Relaxed crystal structures

NiMnF6 (P-31c), relaxed in r2SCAN+U:
{"group": "P-31c", "cell": {"a": 4.776, "c": 8.945}, "sites": [["Mn", "2b", 0, 0, 0], ["Ni", "2c", "1/3", "2/3", 0.25], ["F", "12i", 0.011, 0.3155, 0.1178]]}

NiCrF6 (P-31c), relaxed in r2SCAN+U:
{"group": "P-31c", "cell": {"a": 4.811, "c": 8.984}, "sites": [["Cr", "2b", 0, 0, 0], ["Ni", "2c", "1/3", "2/3", 0.25], ["F", "12i", 0.0135, 0.3163, 0.1186]]}

NiCrF6 (Pn-3), relaxed in r2SCAN+U:
{"group": "Pn-3", "origin": 2, "cell": {"a": 7.329}, "sites": [["Ni", "4b", 0, 0, 0], ["Cr", "4c", 0.5, 0.5, 0.5], ["F", "24h", 0.2616, 0.0567, 0.954]]}

NiCrF6 (Pn-3), relaxed in HSE06:
{"group": "Pn-3", "origin": 2, "cell": {"a": 7.441}, "sites": [["Ni", "4b", 0, 0, 0], ["Cr", "4c", 0.5, 0.5, 0.5], ["F", "24h", 0.2628, 0.0442, 0.963]]}

NiTcF6 (Pn-3), relaxed in r2SCAN+U:
{"group": "Pn-3", "origin": 2, "cell": {"a": 7.524}, "sites": [["Ni", "4b", 0, 0, 0], ["Tc", "4c", 0.5, 0.5, 0.5], ["F", "24h", 0.2539, 0.0593, 0.9509]]}

NiReF6 (Pn-3), relaxed in r2SCAN+U:
{"group": "Pn-3", "origin": 2, "cell": {"a": 7.554}, "sites": [["Ni", "4b", 0, 0, 0], ["Re", "4c", 0.5, 0.5, 0.5], ["F", "24h", 0.2529, 0.0599, 0.9502]]}

NiTcF6 (P-31c), relaxed in r2SCAN+U:
{"group": "P-31c", "cell": {"a": 4.901, "c": 9.205}, "sites": [["Ni", "2b", 0, 0, 0], ["Tc", "2c", "1/3", "2/3", 0.25], ["F", "12i", 0.0161, 0.341, 0.1265]]}

NiTcF6 (P21/c), relaxed in r2SCAN+U:
{"group": "P2_1/n", "cell": {"a": 5.09, "b": 5.403, "c": 7.458, "beta": 89.8}, "sites": [["Ni", "2c", 0, 0.5, 0], ["Tc", "2b", 0.5, 0, 0], ["F", "4e", 0.123, 0.4696, 0.2541], ["F", "4e", 0.6782, 0.306, 0.0602], ["F", "4e", 0.6869, 0.3134, 0.4395]]}
